Relaxed crystal structures

Zr2Se2S (C2/m), relaxed in r2SCAN:
{"group": "C2/m", "cell": {"a": 6.399, "b": 11.223, "c": 6.474, "beta": 106.84}, "sites": [["Zr", "2a", 0, 0, 0], ["Zr", "2d", 0, 0.5, 0.5], ["Zr", "4g", 0, 0.3311, 0], ["Se", "8j", 0.2399, 0.1698, 0.2706], ["S", "4i", 0.2629, 0, 0.7654]]}

Dy2SeS (R3m), relaxed in r2SCAN:
{"group": "R3m", "cell": {"a": 3.888, "c": 20.543}, "sites": [["Dy", "3a", 0, 0, 0], ["Dy", "3a", 0, 0, 0.1849], ["Se", "3a", 0, 0, 0.4245], ["S", "3a", 0, 0, 0.5948]]}

Dy2SeS (R-3m), relaxed in r2SCAN:
{"group": "R-3m", "cell": {"a": 3.961, "c": 19.658}, "sites": [["Dy", "6c", 0, 0, 0.2592], ["S", "3a", 0, 0, 0], ["Se", "3b", 0, 0, 0.5]]}

In3Se2S2 (C2/m), relaxed in r2SCAN:
{"group": "C2/m", "cell": {"a": 12.902, "b": 3.885, "c": 6.772, "beta": 98.19}, "sites": [["In", "2a", 0, 0, 0], ["In", "4i", 0.2563, 0, 0.7495], ["Se", "4i", 0.1244, 0, 0.3792], ["S", "4i", 0.3687, 0, 0.1114]]}

In3Se2S2 (R-3m), relaxed in r2SCAN:
{"group": "R-3m", "cell": {"a": 4.114, "c": 40.326}, "sites": [["In", "3a", 0, 0, 0], ["In", "6c", 0, 0, 0.2376], ["S", "6c", 0, 0, 0.2982], ["Se", "6c", 0, 0, 0.1246]]}

Hg2SeS (P-4m2), relaxed in r2SCAN:
{"group": "P-4m2", "cell": {"a": 4.28, "c": 6.06}, "sites": [["Hg", "2g", 0, 0.5, 0.2622], ["Se", "1a", 0, 0, 0], ["S", "1c", 0.5, 0.5, 0.5]]}

Sc4Se3S (Cmmm), relaxed in r2SCAN:
{"group": "Cmmm", "cell": {"a": 7.668, "b": 10.813, "c": 3.807}, "sites": [["Sc", "4g", 0.2251, 0, 0], ["Sc", "4j", 0, 0.2347, 0.5], ["Se", "2c", 0.5, 0, 0.5], ["Se", "4e", 0.25, 0.25, 0], ["S", "2d", 0, 0, 0.5]]}

Sc4Se3S (P-3m1), relaxed in r2SCAN:
{"group": "P-3m1", "cell": {"a": 3.769, "c": 12.766}, "sites": [["S", "1a", 0, 0, 0], ["Se", "1b", 0, 0, 0.5], ["Se", "2d", "1/3", "2/3", 0.755], ["Sc", "2d", "1/3", "2/3", 0.1071], ["Sc", "2d", "1/3", "2/3", 0.3795]]}
